Relaxed structures: P63/mmc Os(10-11) on P-6m2 MoP(10-11)

3 cells of Os(10-11) on 3 of MoP(10-11), with [01-1-1] along [1-10-1]; the film is strained by +3.5% and −1.5% in the plane and −0.4% along its normal. The learned potential PET-MAD placed the film on the substrate, for up to three pairs of terminations. DFT then relaxed up to 6 Å on each side of the interface, with the rest of the substrate held and the rest of the film rigid, and the same atoms of each slab alone.

The interface (Mo18Os36P18), relaxed in r2SCAN+rVV10:
72
Lattice="4.8438 4.2347 0 -4.8438 4.2347 0 0 0 38.4" pbc="T T F"
P -0.002 1.174 7.508
P -1.617 5.409 7.508
P 1.612 5.409 7.508
Mo -3.231 3.618 8.018
Mo -0.002 3.618 8.018
Mo 3.227 3.618 8.018
P -1.617 2.971 9.649
P 1.612 2.971 9.649
P -0.003 7.205 9.649
Mo -0.002 1.138 10.009
Mo -1.617 5.373 10.009
Mo 1.613 5.373 10.009
P -3.232 4.771 11.741
P -0.003 4.771 11.741
P 3.227 4.771 11.741
Mo -1.616 2.959 12.099
Mo 1.614 2.959 12.099
Mo -0.001 7.194 12.099
P -0.003 2.379 13.858
P -1.613 6.615 13.853
P 1.611 6.611 13.856
Mo -3.229 4.797 14.167
Mo 0.003 4.806 14.183
Mo 3.215 4.797 14.19
P -1.629 4.197 15.873
P 0.002 8.444 15.878
P 1.608 4.195 15.967
Mo -0.015 2.404 16.289
Mo -1.596 6.637 16.321
Mo 1.592 6.616 16.314
P -1.623 1.711 18.172
P 1.695 1.824 18.247
Mo -1.633 4.131 18.226
P -0.041 6.054 18.237
Mo -4.699 4.274 18.256
Mo 1.577 4.201 18.414
Os -0.729 2.302 20.278
Os 4.081 3.629 20.413
Os -0.65 5.112 20.361
Os 1.884 2.266 20.64
Os -2.926 3.721 20.68
Os 1.937 5.114 20.769
Os 0.37 0.861 22.335
Os 0.376 3.718 22.379
Os 0.379 6.568 22.391
Os -1.832 2.314 22.712
Os -1.869 5.129 22.713
Os 2.95 3.694 22.781
Os -3.346 3.712 24.443
Os 1.493 5.12 24.45
Os 1.494 2.283 24.454
Os -0.74 0.886 24.794
Os -0.729 3.71 24.796
Os -0.725 6.525 24.806
Os -2.237 2.296 26.498
Os 2.607 3.708 26.498
Os -2.237 5.12 26.498
Os 0.373 2.297 26.86
Os 0.373 5.12 26.86
Os 0.373 7.943 26.86
Os -1.113 3.708 28.61
Os 3.731 5.119 28.61
Os -1.113 6.531 28.61
Os 1.504 3.709 28.933
Os -3.339 5.12 28.933
Os 1.504 6.532 28.933
Os -0.079 2.296 30.609
Os -0.079 5.12 30.609
Os -0.079 7.943 30.609
Os 2.577 2.298 30.9
Os -2.267 3.71 30.9
Os 2.577 5.121 30.9

The strained slab of P63/mmc Os(10-11) alone (Os36), relaxed in r2SCAN+rVV10:
36
Lattice="4.8438 4.2347 0 -4.8438 4.2347 0 0 0 24" pbc="T T F"
Os -0.787 2.31 6.768
Os 4.057 3.722 6.768
Os -0.787 5.133 6.768
Os 1.877 2.31 7.071
Os -2.966 3.722 7.071
Os 1.877 5.134 7.071
Os 0.327 0.899 8.717
Os 0.327 3.722 8.717
Os 0.327 6.545 8.717
Os -1.895 2.31 9.063
Os 2.949 3.722 9.063
Os -1.895 5.133 9.063
Os 1.466 2.31 10.794
Os -3.378 3.722 10.794
Os 1.466 5.134 10.794
Os -0.764 0.899 11.151
Os -0.764 3.722 11.151
Os -0.764 6.545 11.151
Os -2.269 2.31 12.848
Os 2.574 3.722 12.848
Os -2.269 5.133 12.848
Os 0.341 2.311 13.21
Os 0.341 5.134 13.21
Os 0.341 7.957 13.21
Os -1.145 3.722 14.96
Os 3.699 5.133 14.96
Os -1.145 6.545 14.96
Os 1.472 3.723 15.282
Os -3.372 5.134 15.282
Os 1.472 6.546 15.282
Os -0.111 2.31 16.958
Os -0.111 5.133 16.958
Os -0.111 7.957 16.958
Os 2.545 2.312 17.249
Os -2.299 3.724 17.249
Os 2.545 5.135 17.249
